Relaxed structures from a DFT study of the reaction HCl* → Cl* + H* on Ni/Si-terminated NiSi(111) precovered with 3.5 Cl per nm²

They can include metastable forms and reference structures, such as a clean host or a free molecule. Learned potentials proposed many of the starting structures, and made any amorphous part.

A slab (Cl4Ni42Si48), relaxed in rev-vdW-DF2 with the first 51 atoms held:
94
Lattice="12.2077 0 0 -3.6401 9.4845 0 0 0 25" pbc="T T F"
Si 10.925 0.632 6
Si 5.643 3.794 6
Si 0.36 6.955 6
Ni 10.224 2.833 6.214
Ni 4.942 5.995 6.214
Ni -0.341 9.156 6.214
Si 5.426 0.475 6.349
Si 0.144 3.637 6.349
Si 7.069 6.798 6.349
Si 1.746 1.488 6.425
Si 8.671 4.65 6.425
Si 3.389 7.811 6.425
Ni 3.874 2.291 6.56
Ni -1.409 5.453 6.56
Ni 5.516 8.614 6.56
Si 8.455 1.331 6.774
Si 3.172 4.492 6.774
Si -2.11 7.654 6.774
Ni 6.365 2.25 7.511
Ni 1.083 5.412 7.511
Ni 8.008 8.573 7.511
Ni -0.119 1.743 7.78
Ni 6.806 4.905 7.78
Ni 1.523 8.066 7.78
Si 9.998 2.662 8.517
Si 4.716 5.824 8.517
Si -0.567 8.985 8.517
Ni 2.372 1.702 8.731
Ni 9.297 4.863 8.731
Ni 4.015 8.025 8.731
Si 6.102 0.357 8.942
Si 4.499 2.505 8.866
Si 0.82 3.518 8.942
Si -0.783 5.667 8.866
Si 7.745 6.68 8.942
Si 6.142 8.828 8.866
Ni 8.229 1.16 9.077
Ni 2.947 4.321 9.077
Ni -2.336 7.483 9.077
Si 0.603 0.2 9.291
Si 7.528 3.361 9.291
Si 2.246 6.522 9.291
Ni 10.721 1.119 10.028
Ni 5.438 4.28 10.028
Ni 0.156 7.441 10.028
Ni 4.236 0.612 10.296
Ni -1.046 3.773 10.296
Ni 5.879 6.934 10.296
Si 2.147 1.531 11.033
Si 9.072 4.692 11.033
Si 3.789 7.854 11.033
Ni 1.428 3.733 11.248
Ni 6.711 0.57 11.253
Ni 8.338 6.892 11.28
Si 8.861 1.358 11.429
Si 3.582 4.519 11.416
Si -1.708 7.673 11.424
Si 6.799 8.714 11.438
Si 5.176 2.385 11.465
Ni 7.324 3.149 11.544
Si -0.113 5.55 11.461
Ni 0.391 0.005 11.574
Ni 2.033 6.329 11.571
Si -0.307 2.22 11.759
Si 6.594 5.364 11.777
Si 1.334 8.541 11.766
Ni 4.464 6.311 12.61
Ni -0.785 9.463 12.593
Ni 9.735 3.086 12.734
Ni 3.286 2.611 12.824
Ni -2.009 5.764 12.829
Ni 4.93 8.971 12.843
Si 1.267 3.44 13.646
Ni 7.416 8.797 13.633
Si 6.542 0.264 13.655
Ni 5.76 2.531 13.677
Ni 0.458 5.68 13.666
Si 8.163 6.552 13.664
Ni -0.451 1.837 13.923
Si 7.814 3.465 13.851
Si 2.565 6.416 13.944
Ni 1.13 8.191 13.935
Si 0.952 0.022 13.952
Si 4.171 4.36 13.999
Ni 6.32 5.098 13.961
Si -1.063 7.524 13.996
Si 9.593 1.091 14.128
Si 4.18 0.974 14.249
Si -1.093 4.128 14.272
Si 5.777 7.347 14.258
Cl 8.95 1.28 16.129
Cl 3.67 0.994 16.277
Cl -1.481 4.287 16.311
Cl 5.299 7.237 16.288
